Relaxed surfaces of AgCo2Se4 (Fd-3m)

Miller indices refer to the conventional cell with roughly a = 10.3 Å. A slab's termination, or an adsorbate's site, needn't be the most stable one. Unless it was free, the lattice is the bulk crystal's, which may come from another functional.

A (100) slab (8 Ag, 16 Co and 32 Se atoms), relaxed in RPBE with the first 26 atoms held:
56
Lattice="7.3611 0 0 0 14.7223 0 0 0 24.8102" pbc="T T F"
Se 3.681 0.278 10.907
Se 3.681 3.403 10.907
Se 3.681 7.639 10.907
Se 3.681 10.764 10.907
Co 1.84 1.84 11.104
Co 5.521 1.84 11.104
Co 1.84 9.201 11.104
Co 5.521 9.201 11.104
Se 0 0.278 11.3
Se 0 3.403 11.3
Se 0 7.639 11.3
Se 0 10.764 11.3
Ag 3.681 5.521 12.405
Ag 3.681 12.882 12.405
Se 1.562 1.84 13.51
Se 5.799 1.84 13.51
Se 1.562 9.201 13.51
Se 5.799 9.201 13.51
Co 0 0 13.706
Co 0 3.681 13.706
Co 0 7.361 13.706
Co 0 11.042 13.706
Se 1.562 5.521 13.903
Se 5.799 5.521 13.903
Se 1.562 12.882 13.903
Se 5.799 12.882 13.903
Ag 0 1.84 7.313
Se 2.24 5.546 8.207
Se 5.121 5.546 8.207
Se 2.24 12.857 8.207
Se 5.121 12.857 8.207
Se 2.164 1.84 8.606
Se 5.198 1.84 8.606
Se 2.084 9.201 8.635
Se 5.278 9.201 8.635
Co 3.681 3.728 8.651
Co 3.681 7.416 8.667
Co 3.681 10.987 8.667
Co 3.681 14.675 8.651
Ag 0 5.531 9.608
Ag 0 12.872 9.608
Ag 3.681 1.84 15.248
Ag 3.681 9.201 15.153
Co 1.841 5.589 16.15
Co 5.52 5.589 16.15
Co 1.841 12.813 16.15
Co 5.52 12.813 16.15
Se 0 4.053 16.214
Se 0 7.163 16.171
Se 0 11.24 16.171
Se 0 14.35 16.214
Se 3.681 4.124 16.632
Se 3.681 7.004 16.58
Se 3.681 11.399 16.58
Se 3.681 14.279 16.632
Ag 0 1.84 17.423

A (100) slab with C added as an adsorbate (8 Ag, 1 C, 16 Co and 32 Se atoms), relaxed in RPBE with the first 41 atoms held:
57
Lattice="7.3611 0 0 0 14.7223 0 0 0 24.8102" pbc="T T F"
Ag 0 1.84 6.137
Se 3.681 4.124 6.928
Se 3.681 14.279 6.928
Se 3.681 7.004 6.98
Se 3.681 11.399 6.98
Se 0 4.053 7.346
Se 0 14.35 7.346
Co 1.841 5.589 7.41
Co 5.52 5.589 7.41
Se 0 7.163 7.389
Se 0 11.24 7.389
Co 1.841 12.813 7.41
Co 5.52 12.813 7.41
Ag 3.681 1.84 8.312
Ag 3.681 9.201 8.407
Se 1.562 5.521 9.657
Se 5.799 5.521 9.657
Se 1.562 12.882 9.657
Se 5.799 12.882 9.657
Co 0 0 9.854
Co 0 3.681 9.854
Co 0 7.361 9.854
Co 0 11.042 9.854
Se 1.562 1.84 10.05
Se 5.799 1.84 10.05
Se 1.562 9.201 10.05
Se 5.799 9.201 10.05
Ag 3.681 5.521 11.155
Ag 3.681 12.882 11.155
Se 0 0.278 12.26
Se 0 3.403 12.26
Se 0 7.639 12.26
Se 0 10.764 12.26
Co 1.84 1.84 12.456
Co 5.521 1.84 12.456
Co 1.84 9.201 12.456
Co 5.521 9.201 12.456
Se 3.681 0.278 12.653
Se 3.681 3.403 12.653
Se 3.681 7.639 12.653
Se 3.681 10.764 12.653
Ag 0 5.583 13.892
Ag 0.002 12.841 13.919
Se 2.071 2.011 14.926
Se 5.291 2.011 14.927
Co 3.68 3.768 14.884
Co 3.681 7.539 14.949
Se 1.828 8.994 14.938
Se 5.533 8.994 14.938
Co 3.68 10.319 14.881
Co 3.681 0.238 15.015
Se 2.226 5.56 15.401
Se 5.134 5.561 15.4
C 3.681 12.04 15.388
Se 2.175 13.204 15.587
Se 5.187 13.203 15.586
Ag 0 3.537 15.856

A (100) slab with C added as an adsorbate (8 Ag, 1 C, 16 Co and 32 Se atoms), relaxed in RPBE with the first 41 atoms held:
57
Lattice="7.3611 0 0 0 14.7223 0 0 0 24.8102" pbc="T T F"
Ag 0 1.84 6.063
Se 2.24 5.546 6.957
Se 5.121 5.546 6.957
Se 2.24 12.857 6.957
Se 5.121 12.857 6.957
Se 2.164 1.84 7.356
Se 5.198 1.84 7.356
Co 3.681 3.728 7.401
Co 3.681 7.416 7.417
Se 2.084 9.201 7.385
Se 5.278 9.201 7.385
Co 3.681 10.987 7.417
Co 3.681 14.675 7.401
Ag 0 5.531 8.358
Ag 0 12.872 8.358
Se 3.681 0.278 9.657
Se 3.681 3.403 9.657
Se 3.681 7.639 9.657
Se 3.681 10.764 9.657
Co 1.84 1.84 9.854
Co 5.521 1.84 9.854
Co 1.84 9.201 9.854
Co 5.521 9.201 9.854
Se 0 0.278 10.05
Se 0 3.403 10.05
Se 0 7.639 10.05
Se 0 10.764 10.05
Ag 3.681 5.521 11.155
Ag 3.681 12.882 11.155
Se 1.562 1.84 12.26
Se 5.799 1.84 12.26
Se 1.562 9.201 12.26
Se 5.799 9.201 12.26
Co 0 0 12.456
Co 0 3.681 12.456
Co 0 7.361 12.456
Co 0 11.042 12.456
Se 1.562 5.521 12.653
Se 5.799 5.521 12.653
Se 1.562 12.882 12.653
Se 5.799 12.882 12.653
Ag 3.638 2.16 13.808
Ag 3.663 9.104 13.86
Se 0.043 3.938 14.934
Co 1.873 5.516 14.914
Co 5.61 5.56 14.918
Se 0.075 7.088 14.919
Se 0.122 11.383 14.892
Co 1.757 13.102 14.908
Co 5.52 12.744 14.981
Se 7.115 14.533 14.958
Se 3.721 6.939 15.327
C 3.349 12.378 15.321
Se 3.874 4.017 15.63
Ag 5.741 1.965 15.796
Se 3.721 14.252 15.785
Se 4.292 10.881 15.865

A (100) slab (8 Ag, 16 Co and 32 Se atoms), relaxed in RPBE with the first 41 atoms held:
56
Lattice="7.3611 0 0 0 14.7223 0 0 0 24.8102" pbc="T T F"
Ag 0 1.84 6.137
Se 3.681 4.124 6.928
Se 3.681 14.279 6.928
Se 3.681 7.004 6.98
Se 3.681 11.399 6.98
Se 0 4.053 7.346
Se 0 14.35 7.346
Co 1.841 5.589 7.41
Co 5.52 5.589 7.41
Se 0 7.163 7.389
Se 0 11.24 7.389
Co 1.841 12.813 7.41
Co 5.52 12.813 7.41
Ag 3.681 1.84 8.312
Ag 3.681 9.201 8.407
Se 1.562 5.521 9.657
Se 5.799 5.521 9.657
Se 1.562 12.882 9.657
Se 5.799 12.882 9.657
Co 0 0 9.854
Co 0 3.681 9.854
Co 0 7.361 9.854
Co 0 11.042 9.854
Se 1.562 1.84 10.05
Se 5.799 1.84 10.05
Se 1.562 9.201 10.05
Se 5.799 9.201 10.05
Ag 3.681 5.521 11.155
Ag 3.681 12.882 11.155
Se 0 0.278 12.26
Se 0 3.403 12.26
Se 0 7.639 12.26
Se 0 10.764 12.26
Co 1.84 1.84 12.456
Co 5.521 1.84 12.456
Co 1.84 9.201 12.456
Co 5.521 9.201 12.456
Se 3.681 0.278 12.653
Se 3.681 3.403 12.653
Se 3.681 7.639 12.653
Se 3.681 10.764 12.653
Ag 0 5.591 13.908
Ag 7.36 12.881 13.959
Se 2.091 1.87 14.944
Se 5.268 1.87 14.944
Co 3.679 3.664 14.892
Co 3.681 7.407 14.904
Se 2.094 9.185 14.925
Se 5.267 9.185 14.924
Co 3.681 10.985 14.896
Co 3.679 14.683 14.906
Se 2.246 12.857 15.349
Se 2.223 5.472 15.413
Se 5.134 5.47 15.409
Se 5.114 12.859 15.351
Ag 0.002 3.426 15.784

A (100) slab with H added as an adsorbate (8 Ag, 16 Co, 1 H and 32 Se atoms), relaxed in RPBE with the first 41 atoms held:
57
Lattice="7.3611 0 0 0 14.7223 0 0 0 24.8102" pbc="T T F"
Ag 0 1.84 6.063
Se 2.24 5.546 6.957
Se 5.121 5.546 6.957
Se 2.24 12.857 6.957
Se 5.121 12.857 6.957
Se 2.164 1.84 7.356
Se 5.198 1.84 7.356
Co 3.681 3.728 7.401
Co 3.681 7.416 7.417
Se 2.084 9.201 7.385
Se 5.278 9.201 7.385
Co 3.681 10.987 7.417
Co 3.681 14.675 7.401
Ag 0 5.531 8.358
Ag 0 12.872 8.358
Se 3.681 0.278 9.657
Se 3.681 3.403 9.657
Se 3.681 7.639 9.657
Se 3.681 10.764 9.657
Co 1.84 1.84 9.854
Co 5.521 1.84 9.854
Co 1.84 9.201 9.854
Co 5.521 9.201 9.854
Se 0 0.278 10.05
Se 0 3.403 10.05
Se 0 7.639 10.05
Se 0 10.764 10.05
Ag 3.681 5.521 11.155
Ag 3.681 12.882 11.155
Se 1.562 1.84 12.26
Se 5.799 1.84 12.26
Se 1.562 9.201 12.26
Se 5.799 9.201 12.26
Co 0 0 12.456
Co 0 3.681 12.456
Co 0 7.361 12.456
Co 0 11.042 12.456
Se 1.562 5.521 12.653
Se 5.799 5.521 12.653
Se 1.562 12.882 12.653
Se 5.799 12.882 12.653
Ag 3.681 2.118 13.904
Ag 3.681 9.228 13.889
Co 1.836 5.646 14.908
Co 5.525 5.646 14.908
Se 0 7.203 14.915
Se 0 11.231 14.905
Co 1.825 12.777 14.933
Co 5.536 12.777 14.933
Se 0 4.094 14.978
Se 0 14.321 14.994
Se 3.681 14.376 15.159
Se 3.681 7.049 15.329
Se 3.681 11.373 15.358
Se 3.681 4.192 15.485
Ag 0 1.853 16.108
H 3.681 14.641 16.628

A (100) slab with H added as an adsorbate (8 Ag, 16 Co, 1 H and 32 Se atoms), relaxed in RPBE with the first 41 atoms held:
57
Lattice="7.3611 0 0 0 14.7223 0 0 0 24.8102" pbc="T T F"
Ag 0 1.84 6.137
Se 3.681 4.124 6.928
Se 3.681 14.279 6.928
Se 3.681 7.004 6.98
Se 3.681 11.399 6.98
Se 0 4.053 7.346
Se 0 14.35 7.346
Co 1.841 5.589 7.41
Co 5.52 5.589 7.41
Se 0 7.163 7.389
Se 0 11.24 7.389
Co 1.841 12.813 7.41
Co 5.52 12.813 7.41
Ag 3.681 1.84 8.312
Ag 3.681 9.201 8.407
Se 1.562 5.521 9.657
Se 5.799 5.521 9.657
Se 1.562 12.882 9.657
Se 5.799 12.882 9.657
Co 0 0 9.854
Co 0 3.681 9.854
Co 0 7.361 9.854
Co 0 11.042 9.854
Se 1.562 1.84 10.05
Se 5.799 1.84 10.05
Se 1.562 9.201 10.05
Se 5.799 9.201 10.05
Ag 3.681 5.521 11.155
Ag 3.681 12.882 11.155
Se 0 0.278 12.26
Se 0 3.403 12.26
Se 0 7.639 12.26
Se 0 10.764 12.26
Co 1.84 1.84 12.456
Co 5.521 1.84 12.456
Co 1.84 9.201 12.456
Co 5.521 9.201 12.456
Se 3.681 0.278 12.653
Se 3.681 3.403 12.653
Se 3.681 7.639 12.653
Se 3.681 10.764 12.653
Ag 0.231 5.573 13.853
Ag 0.027 12.878 13.952
Se 2.174 1.821 14.927
Co 3.698 3.628 14.937
Co 3.594 7.448 14.928
Se 2.056 9.219 14.921
Se 5.22 9.184 14.943
Co 3.691 11.003 14.898
Co 3.758 14.669 14.909
Se 5.333 1.888 14.961
Se 5.176 5.561 15.143
Se 2.283 12.881 15.335
Se 5.165 12.834 15.372
Se 2.197 5.389 15.562
Ag 0.117 3.346 15.718
H 5.438 5.605 16.611

A (100) slab with H added as an adsorbate (8 Ag, 16 Co, 1 H and 32 Se atoms), relaxed in RPBE with the first 41 atoms held:
57
Lattice="7.3611 0 0 0 14.7223 0 0 0 24.8102" pbc="T T F"
Ag 0 1.84 6.137
Se 3.681 4.124 6.928
Se 3.681 14.279 6.928
Se 3.681 7.004 6.98
Se 3.681 11.399 6.98
Se 0 4.053 7.346
Se 0 14.35 7.346
Co 1.841 5.589 7.41
Co 5.52 5.589 7.41
Se 0 7.163 7.389
Se 0 11.24 7.389
Co 1.841 12.813 7.41
Co 5.52 12.813 7.41
Ag 3.681 1.84 8.312
Ag 3.681 9.201 8.407
Se 1.562 5.521 9.657
Se 5.799 5.521 9.657
Se 1.562 12.882 9.657
Se 5.799 12.882 9.657
Co 0 0 9.854
Co 0 3.681 9.854
Co 0 7.361 9.854
Co 0 11.042 9.854
Se 1.562 1.84 10.05
Se 5.799 1.84 10.05
Se 1.562 9.201 10.05
Se 5.799 9.201 10.05
Ag 3.681 5.521 11.155
Ag 3.681 12.882 11.155
Se 0 0.278 12.26
Se 0 3.403 12.26
Se 0 7.639 12.26
Se 0 10.764 12.26
Co 1.84 1.84 12.456
Co 5.521 1.84 12.456
Co 1.84 9.201 12.456
Co 5.521 9.201 12.456
Se 3.681 0.278 12.653
Se 3.681 3.403 12.653
Se 3.681 7.639 12.653
Se 3.681 10.764 12.653
Ag 6.696 12.839 13.693
Ag 7.349 5.52 13.957
H 1.447 12.795 14.059
Co 3.723 0.052 14.936
Se 2.064 1.763 14.941
Se 5.259 1.852 14.935
Co 3.636 3.709 14.908
Co 3.686 7.4 14.9
Se 2.173 9.234 14.934
Se 5.331 9.178 14.926
Co 3.79 10.957 14.938
Se 5.092 5.514 15.341
Se 2.295 12.868 15.319
Se 2.224 5.558 15.367
Ag 7.347 0.196 15.782
Se 5.245 13.099 15.792

A (100) slab with N added as an adsorbate (8 Ag, 16 Co, 1 N and 32 Se atoms), relaxed in RPBE with the first 41 atoms held:
57
Lattice="7.3611 0 0 0 14.7223 0 0 0 24.8102" pbc="T T F"
Ag 0 1.84 6.137
Se 3.681 4.124 6.928
Se 3.681 14.279 6.928
Se 3.681 7.004 6.98
Se 3.681 11.399 6.98
Se 0 4.053 7.346
Se 0 14.35 7.346
Co 1.841 5.589 7.41
Co 5.52 5.589 7.41
Se 0 7.163 7.389
Se 0 11.24 7.389
Co 1.841 12.813 7.41
Co 5.52 12.813 7.41
Ag 3.681 1.84 8.312
Ag 3.681 9.201 8.407
Se 1.562 5.521 9.657
Se 5.799 5.521 9.657
Se 1.562 12.882 9.657
Se 5.799 12.882 9.657
Co 0 0 9.854
Co 0 3.681 9.854
Co 0 7.361 9.854
Co 0 11.042 9.854
Se 1.562 1.84 10.05
Se 5.799 1.84 10.05
Se 1.562 9.201 10.05
Se 5.799 9.201 10.05
Ag 3.681 5.521 11.155
Ag 3.681 12.882 11.155
Se 0 0.278 12.26
Se 0 3.403 12.26
Se 0 7.639 12.26
Se 0 10.764 12.26
Co 1.84 1.84 12.456
Co 5.521 1.84 12.456
Co 1.84 9.201 12.456
Co 5.521 9.201 12.456
Se 3.681 0.278 12.653
Se 3.681 3.403 12.653
Se 3.681 7.639 12.653
Se 3.681 10.764 12.653
Ag 6.979 5.58 13.819
Ag 0.118 12.874 13.969
Se 2.158 1.579 14.916
Co 3.627 7.484 14.927
Se 5.319 9.187 14.941
Se 2.113 9.355 14.929
Co 3.801 11.031 14.886
Co 3.863 14.628 14.887
Se 5.339 1.926 14.985
Co 3.537 3.559 14.984
Se 4.887 5.488 15.363
Se 5.279 12.826 15.436
Se 2.389 12.873 15.352
N 2.073 4.46 15.463
Ag 0.119 3.313 15.63
Se 1.801 6.244 15.557

A (100) slab with N added as an adsorbate (8 Ag, 16 Co, 1 N and 32 Se atoms), relaxed in RPBE with the first 41 atoms held:
57
Lattice="7.3611 0 0 0 14.7223 0 0 0 24.8102" pbc="T T F"
Ag 0 1.84 6.137
Se 3.681 4.124 6.928
Se 3.681 14.279 6.928
Se 3.681 7.004 6.98
Se 3.681 11.399 6.98
Se 0 4.053 7.346
Se 0 14.35 7.346
Co 1.841 5.589 7.41
Co 5.52 5.589 7.41
Se 0 7.163 7.389
Se 0 11.24 7.389
Co 1.841 12.813 7.41
Co 5.52 12.813 7.41
Ag 3.681 1.84 8.312
Ag 3.681 9.201 8.407
Se 1.562 5.521 9.657
Se 5.799 5.521 9.657
Se 1.562 12.882 9.657
Se 5.799 12.882 9.657
Co 0 0 9.854
Co 0 3.681 9.854
Co 0 7.361 9.854
Co 0 11.042 9.854
Se 1.562 1.84 10.05
Se 5.799 1.84 10.05
Se 1.562 9.201 10.05
Se 5.799 9.201 10.05
Ag 3.681 5.521 11.155
Ag 3.681 12.882 11.155
Se 0 0.278 12.26
Se 0 3.403 12.26
Se 0 7.639 12.26
Se 0 10.764 12.26
Co 1.84 1.84 12.456
Co 5.521 1.84 12.456
Co 1.84 9.201 12.456
Co 5.521 9.201 12.456
Se 3.681 0.278 12.653
Se 3.681 3.403 12.653
Se 3.681 7.639 12.653
Se 3.681 10.764 12.653
Ag 0 5.55 13.921
Ag 0 12.816 13.89
Se 2.069 1.619 14.941
Se 5.292 1.619 14.941
Co 3.681 8.013 14.906
Se 1.841 9.367 14.91
Se 5.52 9.367 14.91
Co 3.681 10.819 14.945
Co 3.681 14.577 14.872
Co 3.681 3.416 14.989
Se 2.228 12.794 15.385
Se 5.133 12.794 15.385
Se 2.228 5.113 15.558
Se 5.133 5.113 15.558
N 3.681 6.379 15.64
Ag 0 0.129 15.867

A (310) slab (14 Ag, 28 Co and 56 Se atoms), relaxed in r2SCAN+rVV10 with the first 34 atoms held:
98
Lattice="10.1811 0 0 0 16.0977 0 0 0 25.4429" pbc="T T F"
Se 7.458 3.445 11.112
Se 7.814 11.494 11.112
Co 5.091 3.22 11.224
Co 0 11.268 11.224
Se 2.724 2.994 11.337
Se 2.367 11.043 11.337
Se 5.269 5.521 11.804
Se 10.003 13.57 11.804
Ag 8.908 1.61 12.029
Co 7.636 5.634 12.029
Ag 6.363 9.659 12.029
Co 7.636 13.683 12.029
Se 10.003 5.747 12.255
Se 5.269 13.796 12.255
Se 2.724 0.225 12.721
Se 2.367 8.274 12.721
Co 5.091 0 12.834
Co 0 8.049 12.834
Se 7.814 7.823 12.947
Se 7.458 15.872 12.947
Se 4.912 2.302 13.414
Se 0.178 10.351 13.414
Co 2.545 2.415 13.639
Ag 3.818 6.439 13.639
Co 2.545 10.463 13.639
Ag 1.273 14.488 13.639
Se 0.178 2.527 13.865
Se 4.912 10.576 13.865
Se 7.814 5.055 14.331
Se 7.458 13.104 14.331
Co 0 4.829 14.444
Co 5.091 12.878 14.444
Se 2.367 4.604 14.557
Se 2.724 12.653 14.557
Se 7.438 2.285 7.152
Se 7.833 10.333 7.152
Se 5.566 7.445 7.343
Se 9.706 15.493 7.343
Ag 4.992 1.616 7.484
Ag 0.098 9.665 7.484
Co 9.331 1.484 8.242
Se 2.618 1.836 8.182
Co 5.94 9.533 8.242
Se 2.473 9.885 8.182
Co 1.335 0.062 8.381
Se 9.796 3.756 8.397
Co 3.755 8.111 8.381
Se 5.476 11.805 8.397
Co 7.563 3.91 8.887
Co 7.708 11.958 8.887
Ag 7.001 0.448 9.043
Se 5.195 4.119 8.991
Ag 8.271 8.497 9.043
Se 10.077 12.168 8.991
Co 5.157 6.414 9.625
Se 2.709 6.593 9.584
Co 10.114 14.463 9.625
Se 2.382 14.642 9.584
Se 7.517 6.135 9.715
Se 7.754 14.184 9.715
Se 0.162 0.702 10.181
Se 4.929 8.751 10.181
Ag 1.054 4.659 10.273
Ag 4.037 12.708 10.273
Co 2.608 0.833 10.41
Co 2.483 8.881 10.41
Se 4.981 0.898 10.643
Se 0.11 8.947 10.643
Se 9.968 7.135 15.053
Se 5.304 15.184 15.053
Co 7.582 7.303 15.237
Co 7.69 15.352 15.237
Ag 6.235 3.298 15.341
Ag 9.037 11.346 15.341
Se 5.246 7.417 15.367
Se 10.025 15.466 15.367
Se 7.82 1.478 15.86
Se 7.452 9.527 15.86
Co 10.114 1.632 16.027
Se 2.309 1.874 16.022
Co 5.158 9.681 16.027
Se 2.781 9.923 16.022
Se 0.066 3.961 16.713
Co 2.44 4.107 16.732
Ag 1.442 7.932 16.744
Se 5.024 12.009 16.713
Co 2.651 12.156 16.732
Ag 3.649 15.98 16.744
Se 4.739 4.191 17.134
Se 0.352 12.24 17.134
Co 4.918 6.459 17.391
Co 0.173 14.507 17.391
Se 7.215 6.876 17.606
Se 8.057 14.925 17.606
Se 2.688 6.124 17.926
Se 2.403 14.173 17.926
Se 9.75 0.524 18.19
Se 5.521 8.573 18.19

A (311) slab (8 Ag, 16 Co and 32 Se atoms), relaxed in r2SCAN+rVV10 with the first 22 atoms held:
56
Lattice="7.1991 0 0 -3.5995 11.9384 0 0 0 26.6788" pbc="T T F"
Co 0 3.256 11.198
Co 3.6 3.256 11.198
Co 1.8 9.225 11.198
Ag -1.8 7.054 11.582
Se 1.8 4.732 11.697
Se 5.399 4.58 12.02
Se 0.252 10.777 12.127
Se 3.347 10.777 12.127
Co 5.399 0.543 12.733
Se -0.252 2.247 13.339
Se 3.852 2.247 13.339
Se 1.8 8.444 13.447
Se -1.8 8.292 13.769
Ag 1.8 5.969 13.884
Co 5.399 3.799 14.268
Co 0 9.768 14.268
Co 3.6 9.768 14.268
Ag 1.8 1.628 14.652
Se 1.8 11.244 14.767
Se -1.8 11.092 15.089
Se -0.252 5.351 15.197
Se 3.852 5.351 15.197
Se -1.843 7.551 7.229
Se 2.016 0.875 7.335
Se 1.771 7.221 7.585
Ag 5.6 5.183 7.94
Co 0.022 8.65 8.239
Co 3.503 8.681 8.214
Se -1.837 10.159 8.356
Ag 4.167 0.627 8.665
Co 2.149 2.584 8.671
Se 1.725 10.131 8.894
Se 0.425 4.12 8.993
Se 3.476 4.375 9.07
Co 1.833 5.977 9.666
Se 0.273 7.656 10.26
Se 3.328 7.71 10.256
Se 5.39 1.746 10.642
Se 1.79 1.819 10.724
Ag -1.796 11.115 10.677
Co -1.805 7.048 15.814
Se 3.808 8.714 16.438
Se 5.415 2.965 16.519
Se -0.309 8.823 16.5
Se 1.965 2.979 16.692
Ag 5.055 0.417 17.074
Co -1.949 10.439 17.241
Co 0.021 4.242 17.311
Co 3.725 4.393 17.258
Ag 1.729 7.699 17.493
Se -1.732 5.808 17.918
Co 1.16 1.461 18.134
Se 2.906 0.015 18.449
Se 3.507 11.511 18.402
Se 1.968 5.382 18.468
Se 0.538 3.163 19.349

A (110) slab (6 Ag, 12 Co and 24 Se atoms), relaxed in r2SCAN+rVV10 with the first 14 atoms held:
42
Lattice="7.1991 0 0 0 10.1811 0 0 0 23.651" pbc="T T F"
Co 0 0 10.8
Co 3.6 0 10.8
Se 3.852 2.367 10.8
Se 6.947 2.367 10.8
Ag 1.8 3.818 10.8
Ag 5.399 6.363 10.8
Se 0.252 7.814 10.8
Se 3.347 7.814 10.8
Se 5.399 0.178 12.347
Se 1.8 10.003 12.347
Co 5.399 2.545 12.599
Co 1.8 7.636 12.599
Se 5.399 4.912 12.851
Se 1.8 5.269 12.851
Se 3.901 2.874 7.084
Se 6.872 2.876 7.056
Se 0.329 7.304 7.054
Se 3.3 7.308 7.086
Co 0.001 5.09 7.459
Co 3.6 5.091 7.48
Ag 1.779 1.696 7.627
Ag 5.423 8.485 7.628
Se 5.408 4.913 8.784
Se 1.792 5.268 8.784
Co 5.398 2.569 8.991
Co 1.802 7.612 8.99
Se 5.395 0.197 9.229
Se 1.804 9.984 9.229
Se 3.613 2.731 14.167
Se 3.586 7.45 14.167
Se 6.89 2.703 14.438
Co 0 5.09 14.414
Co 3.599 5.09 14.403
Se 0.308 7.477 14.437
Ag 1.553 0.937 14.692
Ag 5.645 9.242 14.69
Co 5.079 2.649 15.81
Co 2.119 7.533 15.809
Se 5.405 4.917 16.04
Se 1.793 5.264 16.04
Se 4.773 0.536 16.598
Se 2.428 9.645 16.598

A (531) slab (12 Ag, 24 Co and 48 Se atoms), relaxed in r2SCAN+rVV10 with the first 32 atoms held:
84
Lattice="12.4692 0 0 -2.0782 12.2948 0 0 0 25.0268" pbc="T T F"
Se 4.448 7.075 10.642
Se 5.341 0.608 10.702
Se 11.576 1.05 10.943
Ag 4.156 2.81 10.947
Co 2.078 10.89 11.162
Ag 2.078 6.674 11.378
Se 7.128 8.434 11.382
Se 0.894 8.877 11.623
Se 1.787 2.41 11.683
Se 8.313 2.311 11.864
Co 1.039 0.176 12.023
Co 7.274 0.176 12.023
Co 6.235 6.323 12.023
Se 4.156 10.335 12.182
Se 11.576 3.769 12.423
Se 10.682 10.236 12.363
Se 5.341 4.212 12.664
Ag 10.391 5.972 12.668
Co 10.391 1.756 12.883
Ag 8.313 9.836 13.098
Se 0.894 11.596 13.103
Se 7.128 12.039 13.344
Se 8.022 5.571 13.404
Se 2.078 5.473 13.585
Co 1.039 3.337 13.744
Co 7.274 3.337 13.744
Co 0 9.485 13.744
Se 0 1.201 13.903
Se 6.526 1.103 14.084
Se 5.341 6.931 14.144
Se -0.894 7.373 14.385
Ag 4.156 9.133 14.389
Se 5.254 0.78 6.904
Se 3.322 6.087 7.209
Se 7.401 1.516 7.636
Ag 2.115 8.098 8.1
Se 1.13 2.702 8.201
Se -0.416 8.186 8.19
Se 6.203 8.242 8.342
Ag 3.24 1.272 8.568
Se 4.785 3.849 8.609
Co 2.596 4.395 8.554
Co 5.112 6.16 8.711
Se 9.495 9.577 8.841
Co 4.177 12.125 8.752
Se 10.693 3.974 8.872
Co 11.39 6.124 8.892
Se 3.211 10.084 9.221
Ag 8.177 3.3 9.437
Ag 8.398 11.749 9.364
Co 8.204 7.753 9.51
Se 0.836 5.278 9.741
Se 7.148 5.689 9.862
Se 5.981 11.472 10.005
Se 0.028 11.516 10.056
Co 0.008 3.164 10.312
Co -1.052 9.285 10.281
Co 5.192 9.258 10.331
Se 10.285 7.216 10.498
Co 4.176 4.879 14.596
Se 9.226 2.563 14.842
Se 3.103 2.801 14.815
Ag 4.282 0.355 15.103
Se 1.74 8.757 15.176
Co 8.344 0.471 15.328
Co 7.293 6.439 15.362
Co 1.022 6.49 15.448
Se 8.302 8.589 15.364
Co 7.408 10.67 15.471
Se 6.259 4.352 15.697
Se -1.136 10.173 15.736
Se 0.361 4.226 15.835
Se 5.273 10.784 16.067
Co 10.437 8.081 16.214
Ag 12.293 0.264 16.314
Ag 10.365 4.178 16.414
Se 2.988 5.607 16.619
Co 2.263 3.416 16.768
Se 9.076 6.247 16.924
Co 0.664 9.709 16.938
Se 7.796 12.243 16.993
Se -0.041 7.546 17.399
Se 1.395 11.833 17.394
Se 1.763 1.368 17.669

A (310) slab (14 Ag, 28 Co and 56 Se atoms), relaxed in r2SCAN+rVV10 with the first 36 atoms held:
98
Lattice="10.1811 0 0 0 16.0977 0 0 0 25.6684" pbc="T T F"
Se 10.003 5.747 10.871
Se 5.269 13.796 10.871
Se 2.724 0.225 11.337
Se 2.367 8.274 11.337
Co 5.091 0 11.45
Co 0 8.049 11.45
Se 7.814 7.823 11.563
Se 7.458 15.872 11.563
Se 4.912 2.302 12.029
Se 0.178 10.351 12.029
Co 2.545 2.415 12.255
Ag 3.818 6.439 12.255
Co 2.545 10.463 12.255
Ag 1.273 14.488 12.255
Se 0.178 2.527 12.48
Se 4.912 10.576 12.48
Se 7.814 5.055 12.947
Se 7.458 13.104 12.947
Co 0 4.829 13.06
Co 5.091 12.878 13.06
Se 2.367 4.604 13.172
Se 2.724 12.653 13.172
Se 10.003 7.131 13.639
Se 5.269 15.18 13.639
Ag 6.363 3.22 13.865
Co 7.636 7.244 13.865
Ag 8.908 11.268 13.865
Co 7.636 15.293 13.865
Se 5.269 7.357 14.09
Se 10.003 15.406 14.09
Se 2.367 1.835 14.557
Se 2.724 9.884 14.557
Co 0 1.61 14.669
Co 5.091 9.659 14.669
Se 7.814 1.384 14.782
Se 7.458 9.433 14.782
Se 6.14 12.695 6.386
Se 4.802 4.161 7.516
Se 0.016 12.148 7.569
Ag 5.321 14.803 7.597
Co 7.985 12.682 7.716
Se 2.66 6.834 7.87
Ag 5.708 10.832 7.964
Se 2.39 14.75 8
Co 4.966 6.431 8.294
Se 7.404 6.667 8.352
Co 0.051 14.338 8.358
Se 7.951 14.749 8.512
Se 0.342 0.581 8.607
Co 6.575 4.697 8.636
Se 4.695 8.688 8.767
Ag 3.847 12.831 8.918
Co 2.585 0.682 9.148
Ag 1.502 5.023 9.139
Se 4.944 0.806 9.158
Co 2.42 8.796 9.154
Se 0.078 8.931 9.195
Se 7.852 11.568 9.724
Co 5.042 3.157 9.807
Co 0.024 11.251 9.828
Se 2.679 2.921 9.905
Se 2.38 11.01 9.903
Se 7.506 3.284 9.965
Se 5.244 5.462 10.374
Ag 9.164 1.407 10.542
Ag 6.304 9.637 10.549
Se 10.034 13.52 10.47
Co 7.633 5.656 10.666
Co 7.666 13.731 10.668
Se 0.183 3.91 15.277
Se 4.893 11.968 15.304
Co 2.548 4.098 15.457
Co 2.474 12.04 15.51
Se 4.876 4.22 15.558
Ag 3.754 15.976 15.581
Ag 1.047 8.377 15.717
Se 0.108 12.234 15.717
Se 2.638 6.345 16.097
Co 4.949 6.469 16.246
Se 7.315 6.65 16.208
Co 10.152 14.584 16.171
Se 7.799 14.723 16.239
Se 2.219 14.174 16.511
Se 10.04 0.723 16.925
Co 7.651 0.861 16.94
Se 5.19 8.797 16.936
Ag 6.807 12.483 16.871
Ag 8.724 4.712 16.984
Co 7.568 8.861 16.975
Co 10.035 10.367 17.15
Se 5.334 0.955 17.3
Se 2.025 10.735 17.441
Co 5.166 3.214 17.566
Se 9.665 8.215 17.727
Se 2.885 3.666 17.81
Se 7.393 2.895 18.089
Se 8.022 10.745 18.202
Se 4.593 5.337 18.392
